Relaxed surfaces of Pt3La8Te5 (R-3m)

Miller indices refer to the conventional cell with roughly a = 4.4 Å, c = 92.5 Å. A slab's termination, or an adsorbate's site, needn't be the most stable one. Unless it was free, the lattice is the bulk crystal's, which may come from another functional.

A (1 0 -1 16) slab (32 La, 12 Pt and 20 Te atoms), relaxed in r2SCAN:
64
Lattice="4.3694 0 0 0 37.0629 0 0 0 25.5812" pbc="T T F"
Te 2.185 13.26 7.7
Te 2.185 18.02 7.711
Te 2.185 27.218 7.803
Te 2.185 31.982 7.813
Te 2.185 4.107 7.937
La 0 15.61 7.959
La 0 6.599 8.101
La 0 20.58 8.101
La 0 29.574 8.062
Pt 2.185 8.608 8.152
Pt 2.185 22.555 8.226
La 0 34.54 8.208
La 0 10.675 8.269
Pt 2.185 36.511 8.319
La 0 1.535 8.429
La 0 24.619 8.357
Te 0 15.374 11.044
La 2.185 8.759 11.053
La 2.185 17.773 11.051
La 2.185 22.716 11.128
Te 0 29.326 11.144
Te 0 6.183 11.228
Pt 0 10.813 11.153
La 2.185 12.806 11.175
Te 0 20.138 11.243
La 2.185 31.722 11.153
La 2.185 36.665 11.222
Pt 0 1.626 11.337
Pt 0 24.757 11.252
La 2.185 26.763 11.273
Te 0 34.085 11.349
La 2.185 3.655 11.367
La 0 10.743 14.214
Pt 2.185 12.772 14.244
Te 2.185 17.376 14.232
La 0 24.698 14.308
Pt 2.185 26.704 14.329
Te 2.185 31.323 14.338
La 0 1.591 14.406
Pt 2.185 3.585 14.428
Te 2.185 8.214 14.354
La 0 14.796 14.36
La 0 19.739 14.428
Te 2.185 22.135 14.437
La 0 5.639 14.529
La 0 28.744 14.453
La 0 33.688 14.53
Te 2.185 36.086 14.537
La 2.185 12.863 17.152
La 2.185 26.842 17.224
La 2.185 3.722 17.312
Pt 0 14.95 17.263
Pt 0 5.79 17.429
La 2.185 16.92 17.373
Pt 0 28.905 17.356
La 2.185 7.799 17.481
La 2.185 21.887 17.519
La 2.185 30.881 17.48
Te 0 10.291 17.644
La 2.185 35.851 17.622
Te 0 19.478 17.769
Te 0 24.242 17.778
Te 0 1.137 17.881
Te 0 33.441 17.871

A (1 0 -1 10) slab (24 La, 9 Pt and 15 Te atoms), relaxed in r2SCAN with the first 18 atoms held:
48
Lattice="4.3694 0 0 0 33.548 0 0 0 25.9385" pbc="T T F"
La 0 21.624 11.106
La 2.185 4.306 11.326
Te 0 6.815 11.67
Pt 2.185 23.589 11.67
La 2.185 9.324 12.013
La 0 25.554 12.233
Pt 0 11.318 12.565
Te 2.185 28.099 12.562
La 0 30.438 12.974
La 2.185 13.282 13.129
Te 2.185 32.775 13.387
Te 0 15.826 13.458
La 0 1.771 13.716
La 2.185 18.163 13.871
Pt 2.185 3.734 14.281
Te 0 20.502 14.283
La 2.185 23.046 14.612
La 0 5.729 14.833
Te 2.185 5.581 8.011
La 0 3.209 8.161
Pt 0 22.358 8.371
La 0 7.985 8.71
La 2.185 24.097 8.87
Te 0 26.69 8.894
Pt 2.185 9.889 9.161
La 2.185 28.941 9.595
La 0 11.875 9.717
Te 2.185 14.449 9.736
Te 0 31.306 9.705
La 2.185 0.22 10.364
La 0 16.678 10.475
Te 2.185 19.024 10.648
Pt 0 2.281 10.757
Pt 0 25.064 15.183
Te 2.185 8.223 15.317
La 0 10.73 15.421
La 2.185 27.131 15.588
Pt 2.185 12.803 15.965
Te 0 29.577 16.249
La 0 14.713 16.433
La 2.185 31.937 16.355
Te 0 0.636 17.061
La 2.185 3.223 17.092
Te 2.185 17.154 17.119
La 0 19.536 17.235
Pt 0 4.948 17.581
La 0 24.132 17.776
Te 2.185 21.78 17.975
